Relaxed surfaces of SrAl12O19 (P63/mmc)

Miller indices refer to the conventional cell with roughly a = 5.6 Å, c = 22.2 Å. A slab's termination, or an adsorbate's site, needn't be the most stable one. Unless it was free, the lattice is the bulk crystal's, which may come from another functional.

A (11-20) slab (96 Al, 152 O and 8 Sr atoms), relaxed in r2SCAN:
256
Lattice="9.6509 0 0 0 21.923 0 0 0 26.7939" pbc="T T F"
Sr 3.916 5.481 7.343
Sr 5.735 16.442 7.343
O 2.915 3.187 7.506
O 2.915 7.775 7.506
O 6.736 14.148 7.506
O 6.736 18.736 7.506
O 5.733 1.231 7.695
O 5.733 9.73 7.695
O 3.918 12.192 7.695
O 3.918 20.692 7.695
Al 4.345 2.209 7.979
Al 4.345 8.753 7.979
Al 5.306 13.17 7.979
Al 5.306 19.714 7.979
O 1.67 5.481 8.421
O 7.981 16.442 8.421
O 5.178 3.679 8.638
O 5.178 7.283 8.638
O 4.473 14.64 8.638
O 4.473 18.244 8.638
Al 1.84 3.69 8.828
Al 1.84 7.272 8.828
Al 7.811 14.651 8.828
Al 7.811 18.233 8.828
O 7.732 5.481 8.979
O 1.919 16.442 8.979
Al 6.5 0.568 9.09
O 0.083 3.579 9.111
O 0.083 7.383 9.111
Al 6.5 10.393 9.09
Al 3.151 11.53 9.09
O 9.568 14.54 9.111
O 9.568 18.344 9.111
Al 3.151 21.355 9.09
O 8.26 1.014 9.206
O 3.448 1.222 9.215
O 3.448 9.74 9.215
O 8.26 9.948 9.206
O 1.391 11.975 9.206
O 6.203 12.183 9.215
O 6.203 20.701 9.215
O 1.391 20.909 9.206
Al 9.603 5.481 9.281
Al 0.048 16.442 9.281
Al 6.544 4.199 9.533
Al 6.544 6.763 9.533
Al 3.107 15.16 9.533
Al 3.107 17.724 9.533
Al 0 0 9.585
Al 0 10.961 9.585
Al 9.062 2.469 10.416
Al 9.062 8.493 10.416
Al 0.589 13.43 10.416
Al 0.589 19.454 10.416
O 2.508 3.426 10.451
O 2.508 7.536 10.451
O 7.143 14.387 10.451
O 7.143 18.497 10.451
O 0.743 1.194 10.624
O 7.398 3.195 10.627
O 5.83 5.481 10.568
O 7.398 7.766 10.627
O 0.743 9.768 10.624
O 8.908 12.155 10.624
O 2.253 14.157 10.627
O 3.821 16.442 10.568
O 2.253 18.728 10.627
O 8.908 20.729 10.624
O 5.623 1.175 10.662
Al 3.844 2.28 10.666
Al 3.844 8.682 10.666
O 5.623 9.787 10.662
O 4.028 12.136 10.662
Al 5.806 13.241 10.666
Al 5.806 19.643 10.666
O 4.028 20.748 10.662
O 0.678 5.481 10.907
O 8.973 16.442 10.907
Al 4.825 0 11.917
O 4.829 3.258 11.911
O 4.829 7.703 11.911
Al 4.825 10.961 11.917
O 4.822 14.22 11.911
O 4.822 18.665 11.911
O 3.305 1.135 11.977
Al 6.491 2.298 11.984
O 0.007 3.234 11.992
Al 1.59 4.2 12.014
Al 4.751 5.481 11.95
Al 1.59 6.761 12.014
O 0.007 7.727 11.992
Al 6.491 8.664 11.984
O 3.305 9.826 11.977
O 6.346 12.097 11.977
Al 3.159 13.259 11.984
O 9.644 14.196 11.992
Al 8.061 15.162 12.014
Al 4.9 16.442 11.95
Al 8.061 17.723 12.014
O 9.644 18.689 11.992
Al 3.159 19.625 11.984
O 6.346 20.788 11.977
Al 1.583 0.616 12.06
O 8.018 1.154 12.107
O 3.018 5.481 12.096
O 8.018 9.808 12.107
Al 1.583 10.345 12.06
Al 8.068 11.578 12.06
O 1.633 12.115 12.107
O 6.633 16.442 12.096
O 1.633 20.769 12.107
Al 8.068 21.307 12.06
Sr 8.097 5.481 12.204
Sr 1.554 16.442 12.204
O 5.544 1.141 13.244
O 5.544 9.821 13.244
O 4.107 12.102 13.244
O 4.107 20.782 13.244
Al 8.861 2.355 13.348
Al 8.861 8.607 13.348
Al 0.79 13.316 13.348
Al 0.79 19.568 13.348
Al 4.035 2.355 13.446
O 2.427 3.228 13.406
O 7.253 3.228 13.387
O 0.851 5.481 13.366
O 5.677 5.481 13.428
O 2.427 7.734 13.406
O 7.253 7.734 13.387
Al 4.035 8.607 13.446
Al 5.616 13.316 13.446
O 2.398 14.189 13.387
O 7.224 14.189 13.406
O 3.974 16.442 13.428
O 8.8 16.442 13.366
O 2.398 18.695 13.387
O 7.224 18.695 13.406
Al 5.616 19.568 13.446
O 0.718 1.141 13.55
O 0.718 9.821 13.55
O 8.933 12.102 13.55
O 8.933 20.782 13.55
Sr 3.272 5.481 14.59
Sr 6.379 16.442 14.59
Al 6.408 0.616 14.734
O 3.192 1.154 14.687
O 7.844 5.481 14.698
O 3.192 9.808 14.687
Al 6.408 10.345 14.734
Al 3.243 11.578 14.734
O 6.459 12.115 14.687
O 1.807 16.442 14.698
O 6.459 20.769 14.687
Al 3.243 21.307 14.734
O 8.13 1.135 14.817
Al 1.666 2.298 14.81
O 4.832 3.234 14.802
Al 6.415 4.2 14.78
Al 9.577 5.481 14.844
Al 6.415 6.761 14.78
O 4.832 7.727 14.802
Al 1.666 8.664 14.81
O 8.13 9.826 14.817
O 1.521 12.097 14.817
Al 7.985 13.259 14.81
O 4.819 14.196 14.802
Al 3.235 15.162 14.78
Al 0.074 16.442 14.844
Al 3.235 17.723 14.78
O 4.819 18.689 14.802
Al 7.985 19.625 14.81
O 1.521 20.788 14.817
Al 0 0 14.877
O 0.003 3.258 14.883
O 0.003 7.703 14.883
Al 0 10.961 14.877
O 9.648 14.22 14.883
O 9.648 18.665 14.883
O 5.504 5.481 15.887
O 4.147 16.442 15.887
O 0.798 1.175 16.131
Al 8.67 2.28 16.128
Al 8.67 8.682 16.128
O 0.798 9.787 16.131
O 8.853 12.136 16.131
Al 0.981 13.241 16.128
Al 0.981 19.643 16.128
O 8.853 20.748 16.131
O 5.569 1.194 16.17
O 2.572 3.195 16.167
O 1.005 5.481 16.226
O 2.572 7.766 16.167
O 5.569 9.768 16.17
O 4.082 12.155 16.17
O 7.079 14.157 16.167
O 8.646 16.442 16.226
O 7.079 18.728 16.167
O 4.082 20.729 16.17
O 7.333 3.426 16.343
O 7.333 7.536 16.343
O 2.318 14.387 16.343
O 2.318 18.497 16.343
Al 4.236 2.469 16.378
Al 4.236 8.493 16.378
Al 5.415 13.43 16.378
Al 5.415 19.454 16.378
Al 4.825 0 17.209
Al 4.825 10.961 17.209
Al 1.718 4.199 17.26
Al 1.718 6.763 17.26
Al 7.933 15.16 17.26
Al 7.933 17.724 17.26
Al 4.778 5.481 17.513
Al 4.873 16.442 17.513
O 3.435 1.014 17.588
O 8.273 1.222 17.579
O 8.273 9.74 17.579
O 3.435 9.948 17.588
O 6.216 11.975 17.588
O 1.378 12.183 17.579
O 1.378 20.701 17.579
O 6.216 20.909 17.588
Al 1.675 0.568 17.704
O 4.909 3.579 17.683
O 4.909 7.383 17.683
Al 1.675 10.393 17.704
Al 7.976 11.53 17.704
O 4.742 14.54 17.683
O 4.742 18.344 17.683
Al 7.976 21.355 17.704
O 2.906 5.481 17.815
O 6.745 16.442 17.815
Al 6.666 3.69 17.966
Al 6.666 7.272 17.966
Al 2.985 14.651 17.966
Al 2.985 18.233 17.966
O 0.353 3.679 18.156
O 0.353 7.283 18.156
O 9.298 14.64 18.156
O 9.298 18.244 18.156
O 6.496 5.481 18.373
O 3.155 16.442 18.373
Al 9.17 2.209 18.815
Al 9.17 8.753 18.815
Al 0.48 13.17 18.815
Al 0.48 19.714 18.815
O 0.907 1.231 19.098
O 0.907 9.73 19.098
O 8.743 12.192 19.098
O 8.743 20.692 19.098
O 7.74 3.187 19.288
O 7.74 7.775 19.288
O 1.911 14.148 19.288
O 1.911 18.736 19.288
Sr 8.741 5.481 19.451
Sr 0.909 16.442 19.451

A (11-26) slab (120 Al, 190 O and 10 Sr atoms), relaxed in r2SCAN:
320
Lattice="9.6509 0 0 0 27.5688 0 0 0 28.8914" pbc="T T F"
O 1.187 1.306 7.794
O 9.371 18.397 7.846
O 5.164 4.732 7.867
Sr 3.203 1.218 8.726
Al 6.569 4.892 8.772
Al 8.002 18.618 8.796
Al 0.093 1.093 9.033
O 2.541 17.472 9.027
Al 0.93 18.028 9.041
O 8.044 0.823 9.091
O 7.42 3.408 9.075
O 2.527 3.659 9.139
O 7.197 17.078 9.133
Al 4.103 4.37 9.22
O 8.034 5.871 9.2
O 6.496 19.565 9.164
O 1.423 19.851 9.348
O 5.245 22.205 9.348
O 3.452 6.179 9.351
O 9.174 8.511 9.362
Al 6.667 1.764 9.754
Al 8.801 4.269 9.791
O 4.258 8.76 9.84
Al 5.757 18.011 9.833
O 0.601 22.41 9.803
O 0.062 25.042 9.794
O 5.603 0.272 9.89
Al 1.865 6.373 9.904
O 4.671 11.539 9.859
O 8.685 14.091 9.914
Al 3.013 20.12 9.896
Al 8.237 15.801 9.95
O 4.931 2.845 10.061
Al 4.834 7.072 10.132
Al 0.045 20.758 10.131
O 0.085 2.746 10.222
Al 8.105 7.425 10.206
O 0.109 16.69 10.151
Al 6.373 21.172 10.172
O 0.936 27.509 10.192
O 5.66 5.382 10.343
Al 0.641 9.371 10.33
O 4.854 16.559 10.291
Al 4.151 23.168 10.284
Al 8.894 23.59 10.316
O 0.704 5.186 10.411
Al 5.489 10.015 10.375
O 8.801 19.152 10.351
O 4.205 18.99 10.461
O 2.638 24.142 10.503
Al 1.535 25.735 10.463
O 6.42 7.841 10.643
O 2.144 10.336 10.605
Al 3.124 11.796 10.609
Al 3.182 17.125 10.595
O 8.073 21.612 10.562
Al 1.75 3.443 10.707
O 1.688 7.885 10.758
O 7.098 10.531 10.816
O 3.134 21.642 10.769
O 7.312 24.199 10.783
Sr 7.991 26.62 10.755
O 1.884 13.112 10.919
Sr 6.616 12.944 11.02
O 3.144 26.761 11.065
Al 0.095 13.463 11.175
O 2.53 1.911 11.285
Al 1.635 22.732 11.292
Al 4.837 27.196 11.29
O 7.311 1.877 11.446
Al 3.204 8.888 11.391
O 7.209 15.646 11.415
O 2.46 15.679 11.397
O 8.158 4.4 11.55
O 3.179 4.412 11.605
O 1.797 18.158 11.644
O 6.39 18.193 11.591
Al 4.115 2.723 11.71
O 8.9 6.984 11.848
O 4.101 7.149 11.831
Al 0.897 16.536 11.811
O 0.714 20.844 11.838
Al 1.677 0.315 11.875
Al 8.916 2.547 11.923
Al 6.442 4.885 11.873
O 9.604 9.556 11.931
Al 5.585 16.334 11.931
Al 8.085 18.679 11.888
O 5.603 20.769 11.863
O 4.849 23.351 11.895
O 4.76 9.727 12.095
O 8.905 12.215 12.117
Al 3.116 14.117 12.077
O 0.046 23.408 12.057
O 3.79 12.269 12.228
O 1.057 25.93 12.222
O 5.717 25.975 12.239
Al 9.636 5.329 12.261
Al 4.862 19.103 12.268
O 4.845 1.102 12.428
Al 7.978 10.35 12.421
O 4.832 14.733 12.401
O 0.052 14.896 12.394
Al 6.509 24.128 12.396
O 0.059 1.04 12.472
O 0.747 3.643 12.545
Al 0.786 8.06 12.604
Al 5.632 8.095 12.598
Al 8.876 21.834 12.58
Al 4.028 21.865 12.569
O 5.574 3.547 12.689
Al 3.222 5.82 12.68
O 8.946 17.327 12.694
O 4.189 17.42 12.659
Al 1.647 19.581 12.671
O 1.49 6.249 12.882
O 3.364 20.046 12.938
Al 6.498 1.76 13.032
O 6.429 6.301 12.982
O 2.367 8.854 13.029
Al 8.02 15.541 13.026
O 8.066 20.08 12.984
O 2.442 22.641 12.993
O 7.198 8.786 13.121
O 7.3 22.542 13.085
Al 0.034 24.952 13.23
Al 4.811 11.291 13.338
O 6.582 11.447 13.303
O 7.936 25.145 13.332
Sr 3.316 25.205 13.269
Sr 1.493 11.34 13.419
O 2.457 0.201 13.571
O 7.258 0.227 13.626
O 2.334 13.948 13.644
O 7.245 13.994 13.579
Al 6.471 21.04 13.606
O 8.072 2.682 13.745
Al 8 7.248 13.673
O 6.439 16.428 13.721
O 3.336 2.744 13.788
O 1.505 16.528 13.797
Al 1.62 3.165 14.047
O 8.884 5.447 13.957
O 5.603 19.275 13.994
Al 4.006 0.943 14.109
Al 8.884 0.88 14.062
Al 5.617 14.644 14.075
Al 0.797 14.721 14.142
Al 3.228 16.973 14.078
Al 6.465 26.176 14.092
O 4.082 5.333 14.16
O 4.838 7.918 14.242
O 9.615 7.916 14.191
Al 8.014 12.389 14.18
O 0.75 19.117 14.165
O 0.009 21.687 14.235
O 4.854 21.744 14.202
O 8.807 10.679 14.271
O 5.693 24.409 14.266
Al 4.825 3.649 14.446
Al 0 17.433 14.446
O 3.958 10.458 14.626
O 0.844 24.188 14.62
O 4.813 26.948 14.649
O 5.569 1.965 14.731
O 4.797 13.123 14.69
O 9.641 13.18 14.657
O 8.901 15.75 14.726
Al 8.853 20.146 14.75
Al 1.637 22.477 14.711
O 0.036 26.951 14.7
Al 8.031 4.133 14.845
Al 0.767 6.418 14.829
Al 5.645 6.355 14.783
Al 3.186 8.69 14.799
Al 6.423 17.894 14.814
Al 4.034 20.223 14.816
O 0.766 1.851 14.934
O 4.048 15.592 14.897
O 1.578 4.616 15.146
O 6.315 4.554 15.104
O 8.146 18.339 15.095
Al 1.651 0.05 15.219
O 3.212 18.439 15.17
O 7.317 20.919 15.248
O 2.392 7.071 15.265
O 7.194 7.097 15.321
Al 3.179 13.827 15.285
O 2.406 20.873 15.313
Sr 8.158 23.527 15.473
O 1.715 9.722 15.559
Sr 6.335 9.661 15.623
O 3.069 23.42 15.588
Al 4.84 23.576 15.553
Al 9.617 9.915 15.662
O 2.351 12.325 15.806
O 2.453 26.081 15.77
O 3.222 0.997 15.909
Al 3.153 5.538 15.859
O 7.209 12.225 15.899
O 1.585 14.787 15.907
Al 1.631 19.325 15.865
O 7.284 26.012 15.862
O 8.161 1.049 16.009
O 6.286 14.821 15.953
Al 6.429 1.478 16.211
O 4.077 3.751 16.202
Al 8.004 15.286 16.221
O 5.462 17.446 16.232
O 0.705 17.54 16.198
O 8.904 3.655 16.346
Al 0.775 13.033 16.311
Al 5.623 13.002 16.323
Al 4.019 26.772 16.293
Al 8.865 26.807 16.287
O 9.592 6.258 16.42
O 4.806 6.196 16.463
Al 3.142 10.738 16.496
O 9.599 19.971 16.497
O 4.819 20.134 16.491
Al 1.673 24.517 16.471
Al 0.015 1.969 16.63
Al 4.789 15.763 16.623
O 3.934 8.892 16.652
O 8.594 8.936 16.669
O 5.861 22.598 16.663
O 9.605 11.459 16.834
Al 6.535 20.749 16.815
O 0.746 22.651 16.774
O 4.89 25.14 16.796
O 0.751 0.314 17.044
Al 3.209 2.413 17.018
Al 0.735 4.751 16.968
Al 7.974 6.983 17.016
O 4.802 11.516 16.996
O 4.048 14.098 17.028
Al 1.566 16.187 17.003
Al 4.066 18.532 16.96
O 0.047 25.31 16.961
O 5.549 0.149 17.061
O 8.937 14.023 17.054
Al 8.754 18.331 17.081
Al 5.536 4.575 17.181
O 7.854 16.709 17.248
O 1.493 2.898 17.342
O 6.472 2.886 17.286
O 3.261 16.674 17.3
O 2.34 5.421 17.446
O 2.442 19.221 17.476
O 7.191 19.188 17.495
Al 6.447 25.979 17.5
O 7.121 5.387 17.607
Al 4.813 7.671 17.601
Al 8.016 12.135 17.6
Al 9.556 21.403 17.716
O 6.507 8.106 17.827
Sr 3.035 21.923 17.872
O 7.767 21.754 17.973
Sr 1.66 8.247 18.136
O 2.339 10.668 18.108
O 6.517 13.225 18.123
O 2.553 24.336 18.076
O 7.963 26.981 18.134
Al 7.901 3.855 18.184
O 3.231 27.026 18.249
O 1.577 13.255 18.329
Al 6.469 17.742 18.296
Al 6.526 23.07 18.282
O 7.507 24.53 18.286
Al 8.116 9.132 18.429
O 7.013 10.724 18.388
O 5.446 15.876 18.431
O 3.991 1.916 18.548
O 8.947 2.112 18.481
O 0.85 15.715 18.54
Al 4.162 24.851 18.517
Al 0.757 11.277 18.576
Al 5.5 11.699 18.608
O 4.797 18.308 18.601
Al 9.01 25.496 18.561
O 9.566 4.552 18.669
O 8.715 7.358 18.7
Al 3.278 13.695 18.719
O 9.542 18.177 18.74
Al 1.545 27.441 18.685
Al 4.817 0.226 18.759
O 4.72 4.453 18.831
Al 9.606 14.108 18.761
Al 1.414 19.065 18.941
Al 7.786 0.925 18.987
O 4.048 7.026 19.001
Al 6.638 14.746 18.996
O 0.966 20.776 18.978
O 4.98 23.327 19.032
Al 0.85 3.029 19.101
Al 2.984 5.534 19.138
O 9.589 9.825 19.097
O 9.05 12.457 19.089
Al 3.894 16.856 19.059
O 5.393 26.107 19.052
O 6.199 1.119 19.541
O 4.406 12.662 19.544
O 8.228 15.016 19.544
O 0.477 26.355 19.53
O 1.617 1.427 19.692
Al 5.548 2.928 19.671
O 3.155 15.302 19.727
O 7.124 3.639 19.753
O 2.231 3.89 19.817
O 1.606 6.475 19.801
O 2.454 17.789 19.759
Al 9.558 6.205 19.859
Al 8.721 16.839 19.851
O 7.11 17.395 19.864
Al 3.082 2.406 20.119
Al 1.649 16.249 20.096
Sr 6.448 6.08 20.165
O 4.487 2.566 21.024
O 0.28 16.47 21.045
O 8.464 5.992 21.098

A (0001) slab (24 Al, 38 O and 2 Sr atoms), relaxed in r2SCAN with the first 37 atoms held:
64
Lattice="5.572 0 0 -2.786 4.8255 0 0 0 36.0217" pbc="T T F"
Al 0 3.217 12.501
O 0 1.494 13.019
O -1.492 4.078 13.019
O 1.492 4.078 13.019
O 2.786 1.608 13.069
Al 1.406 0.811 14.264
Al 4.166 0.811 14.264
Al 2.786 3.202 14.264
O 2.786 0.023 15.129
O 1.413 2.401 15.129
O 4.159 2.401 15.129
O 0 0 15.158
Al 0 3.217 16.059
Al 0 0 17.36
Sr 2.786 1.608 17.36
O 0 1.753 17.36
O -1.268 3.949 17.36
O 1.268 3.949 17.36
Al 0 3.217 18.661
O 0 0 19.563
O 2.786 0.023 19.591
O 1.413 2.401 19.591
O 4.159 2.401 19.591
Al 1.406 0.811 20.456
Al 4.166 0.811 20.456
Al 2.786 3.202 20.456
O 0 1.494 21.701
O 2.786 1.608 21.651
O -1.492 4.078 21.701
O 1.492 4.078 21.701
Al 0 3.217 22.219
Al 0 0 22.841
Al 2.786 1.608 23.463
O 1.294 0.747 23.981
O 4.278 0.747 23.981
O 0 3.217 24.031
O 2.786 3.331 23.981
Al 2.786 1.608 8.03
O -1.37 2.426 8.583
O 1.37 2.426 8.583
O 0 4.799 8.583
O 0 0 8.675
Al 0 1.61 9.473
Al -1.391 4.02 9.473
Al 1.391 4.02 9.473
O 0 3.217 10.642
O 1.311 0.757 10.736
O 4.261 0.757 10.736
O 2.786 3.312 10.736
Al 2.786 1.608 11.306
Al 0 0 11.881
Al 0 1.647 25.238
Al -1.359 4.002 25.238
Al 1.359 4.002 25.238
O 0 0 26.061
O -1.369 2.427 26.119
O 1.369 2.427 26.119
O 0 4.798 26.119
Al 2.786 1.608 27.299
Al 0 0 27.923
O 1.442 0.833 28.318
O 4.13 0.833 28.318
Sr 0 3.217 28.327
O 2.786 3.16 28.318

A (10-14) slab (72 Al, 114 O and 6 Sr atoms), relaxed in r2SCAN with the first 68 atoms held:
192
Lattice="5.572 0 0 0 29.2092 0 0 0 26.2653" pbc="T T F"
Al 1.38 2.712 11.322
Al 4.192 2.712 11.322
Al 0 8.945 11.461
Al 0 21.173 11.492
O 1.518 27.524 11.631
O 4.054 27.524 11.631
O 1.373 1.013 11.943
O 4.199 1.013 11.943
O 2.786 6.881 11.921
O 0 6.994 11.868
Al 2.786 16.781 11.931
Al 2.786 28.985 11.941
O 1.413 15.602 11.961
O 4.159 15.602 11.961
O 1.492 18.294 12.096
O 4.08 18.294 12.096
Al 2.786 5.038 12.289
Al 0 12.341 12.289
Al 2.786 19.643 12.289
Al 0 26.945 12.289
O 1.492 20.992 12.481
O 4.08 20.992 12.481
O 1.373 9.064 12.634
O 4.199 9.064 12.634
Al 2.786 10.301 12.636
Al 2.786 22.505 12.646
O 1.413 23.684 12.617
O 4.159 23.684 12.617
O 0 3.082 12.709
O 2.786 3.196 12.657
O 1.518 11.762 12.946
O 4.054 11.762 12.946
Al 0 1.132 13.116
Al 0 18.113 13.085
Al 1.38 7.365 13.255
Al 4.192 7.365 13.255
Sr 2.786 25.882 13.496
O 1.492 5.4 13.603
O 4.08 5.4 13.603
O 0 25.787 13.604
O 0 13.994 13.744
O 2.786 14.03 13.746
Al 1.406 15.201 13.725
Al 4.166 15.201 13.725
O 0 28.598 13.744
Al 0 23.843 13.843
O 2.786 28.605 13.78
Al 0 4.442 13.907
O 2.786 16.624 13.917
O 0 16.586 14.036
O 2.786 19.511 14.163
Al 2.786 2.446 14.292
O 0 19.473 14.282
O 0 7.493 14.419
Al 2.786 12.254 14.356
O 2.786 7.499 14.455
Al 1.38 20.897 14.474
Al 4.192 20.897 14.474
O 0 22.067 14.453
O 2.786 22.103 14.455
O 1.294 1.488 14.596
O 4.278 1.488 14.596
O 2.786 10.31 14.595
Sr 0 10.215 14.703
Al 1.406 28.733 14.944
Al 4.166 28.733 14.944
Al 2.786 5.756 15.083
Al 2.786 17.984 15.114
O 3.492 3.888 7.921
Al 2.802 11.941 7.902
O 4.3 1.174 8.131
O 1.301 1.31 8.091
O 0.543 4.103 8.244
O 2.808 10.243 8.221
O 1.262 21.419 8.241
O 4.31 21.419 8.241
O 0.027 9.765 8.319
Al 5.528 2.369 8.369
Al 4.563 5.087 8.433
O 1.436 18.983 8.353
O 4.136 18.983 8.353
Al 0 20.079 8.359
Al 2.786 20.356 8.582
Al 0 22.702 8.629
O 1.341 12.298 8.746
O 4.27 12.293 8.737
O 1.248 24.147 8.705
O 4.323 24.147 8.704
Al 2.785 25.198 8.748
Al 2.786 1.183 8.895
Al 0.034 8.125 8.913
O 1.495 26.609 8.879
O 4.074 26.609 8.881
Al 2.187 4.313 9.047
O 2.953 6.08 9.041
O 5.562 6.391 9.098
Al 5.57 25.598 9.058
Al 0.013 13.449 9.163
Al 2.791 15.668 9.183
O 1.283 14.879 9.257
O 4.297 14.876 9.259
Al 1.421 10.399 9.475
Al 4.196 10.405 9.471
Sr 0.017 28.9 9.644
O 1.402 8.468 9.985
O 4.24 8.505 10.002
O 2.768 28.953 9.976
O 2.718 2.619 10.078
O 2.787 17.148 10.088
O 0 17.235 10.142
Al 1.346 18.471 10.086
Al 4.226 18.471 10.086
O 5.551 2.458 10.182
Al 2.835 7.41 10.221
Al 2.786 27.143 10.222
O 0 19.81 10.338
O 2.786 19.673 10.398
O 0 22.651 10.495
O 2.785 25.227 10.623
O 0.021 10.663 10.712
O 2.802 10.749 10.69
Al 0.033 5.628 10.82
Al 0 15.524 10.756
O 2.785 22.746 10.766
Al 1.41 23.936 10.838
Al 4.161 23.936 10.839
O 5.571 25.208 10.833
O 1.501 4.663 10.869
O 4.189 4.642 10.972
O 0.004 13.49 10.963
Sr 2.787 13.251 11.242
O 1.282 24.299 15.3
O 4.292 24.343 15.293
O 2.78 3.841 15.439
O 5.556 3.721 15.525
O 1.368 12.374 15.55
O 4.205 12.374 15.55
Al 0 13.578 15.634
Al 0.074 25.725 15.611
O 1.462 26.993 15.61
O 1.328 15.142 15.754
O 4.245 15.141 15.754
O 4.4 27.091 15.9
Al 5.545 1.937 15.988
Al 0 16.392 16.006
O 1.298 17.886 16.05
O 4.276 17.885 16.05
O 5.551 0.071 16.188
Al 2.789 9.61 16.184
Al 0.005 19.295 16.246
Al 2.789 23.945 16.181
O 1.402 5.951 16.281
O 4.139 5.957 16.3
Al 5.558 7.094 16.3
O 1.333 20.543 16.256
O 4.257 20.542 16.253
O 2.789 29.048 16.34
O 1.28 8.844 16.506
O 4.292 8.831 16.518
Al 2.787 14.983 16.908
Sr 0.035 22.713 16.943
Al 1.347 4.184 17.034
Al 4.158 4.177 17.039
Al 2.435 27.241 17.15
Al 2.731 1.398 17.181
O 4.196 2.222 17.188
O 1.293 2.251 17.192
Al 2.799 20.699 17.223
O 2.813 22.505 17.336
O 2.788 10.956 17.44
Al 1.413 12.179 17.384
Al 4.161 12.18 17.385
O 2.754 25.323 17.408
Al 5.307 28.036 17.388
O 0.001 13.346 17.45
O 0.018 25.076 17.511
Al 0.006 9.204 17.689
O 2.787 13.433 17.73
O 0.002 16.576 17.839
O 0.001 10.961 17.883
O 2.788 16.537 17.912
Al 1.409 17.768 17.931
Al 4.169 17.768 17.93
O 2.752 4.447 18.054
O 5.539 4.482 18.072
O 0.004 18.974 18.063
O 2.791 19.071 18.126
Al 4.218 25.753 18.155
O 1.175 27.759 18.219
Sr 2.739 6.761 18.265
O 0.024 7.574 18.278
O 3.936 27.446 18.37
